Relaxed structures from a DFT study of the reaction Mo(cyclo[CCHCHCHCHCH])* → Mo* + cyclo[CCHCHCHCHCH]* on Mo(321) precovered with 7.2 C per nm²

They can include metastable forms and reference structures, such as a clean host or a free molecule. Learned potentials proposed many of the starting structures, and made any amorphous part.

A slab (C8Mo66), relaxed in rev-vdW-DF2 with the first 30 atoms held:
74
Lattice="9.9571 0 0 -1.9914 11.1768 0 0 0 25" pbc="T T F"
Mo 0 0 6
Mo 7.966 1.863 6
Mo 5.974 3.726 6
Mo 3.983 5.588 6
Mo 1.991 7.451 6
Mo 0 9.314 6
Mo 2.987 0.532 6.841
Mo 0.996 2.395 6.841
Mo 8.961 4.258 6.841
Mo 6.97 6.121 6.841
Mo 4.978 7.983 6.841
Mo 2.987 9.846 6.841
Mo 5.974 1.065 7.683
Mo 3.983 2.927 7.683
Mo 1.991 4.79 7.683
Mo 0 6.653 7.683
Mo 7.966 8.516 7.683
Mo 5.974 10.379 7.683
Mo 8.961 1.597 8.525
Mo 6.97 3.46 8.525
Mo 4.978 5.322 8.525
Mo 2.987 7.185 8.525
Mo 0.996 9.048 8.525
Mo -0.996 10.911 8.525
Mo 3.983 0.266 9.366
Mo 1.991 2.129 9.366
Mo 0 3.992 9.366
Mo 7.966 5.854 9.366
Mo 5.974 7.717 9.366
Mo 3.983 9.58 9.366
Mo 2.975 4.512 10.131
Mo 6.958 10.101 10.131
Mo 6.96 0.794 10.22
Mo 4.999 2.643 10.203
Mo 0.986 6.382 10.22
Mo -0.976 8.231 10.203
Mo 0.047 1.362 11.03
Mo 6.021 5.036 11.041
Mo 4.03 6.95 11.03
Mo 0.047 10.624 11.041
Mo 8.014 3.201 11.109
Mo 2.039 8.789 11.109
Mo 3 1.811 11.854
Mo 6.983 7.4 11.855
Mo 1.038 3.737 12.009
Mo -0.964 5.548 11.99
Mo 5.021 9.325 12.008
Mo 3.019 11.136 11.99
Mo 8.157 0.536 12.628
Mo 3.957 4.247 12.567
Mo 2.183 6.124 12.629
Mo 7.941 9.836 12.567
Mo 6.001 2.312 12.81
Mo 0.026 7.9 12.81
Mo 1.044 1.379 13.47
Mo 5.026 6.967 13.47
Mo 6.426 4.74 13.706
Mo 0.451 10.329 13.707
Mo 8.646 3.084 13.768
Mo 2.672 8.672 13.768
Mo 3.951 1.601 14.213
Mo 7.934 7.188 14.214
C 0.682 3.307 14.267
C 8.338 5.125 14.331
C 4.664 8.894 14.267
C 2.363 10.714 14.33
C 7.437 1.576 14.351
C 4.91 3.523 14.37
Mo 0.382 5.405 14.383
C 1.461 7.165 14.351
C -1.065 9.111 14.37
Mo 4.364 10.993 14.383
Mo 2.629 3.738 14.585
Mo 6.612 9.325 14.583
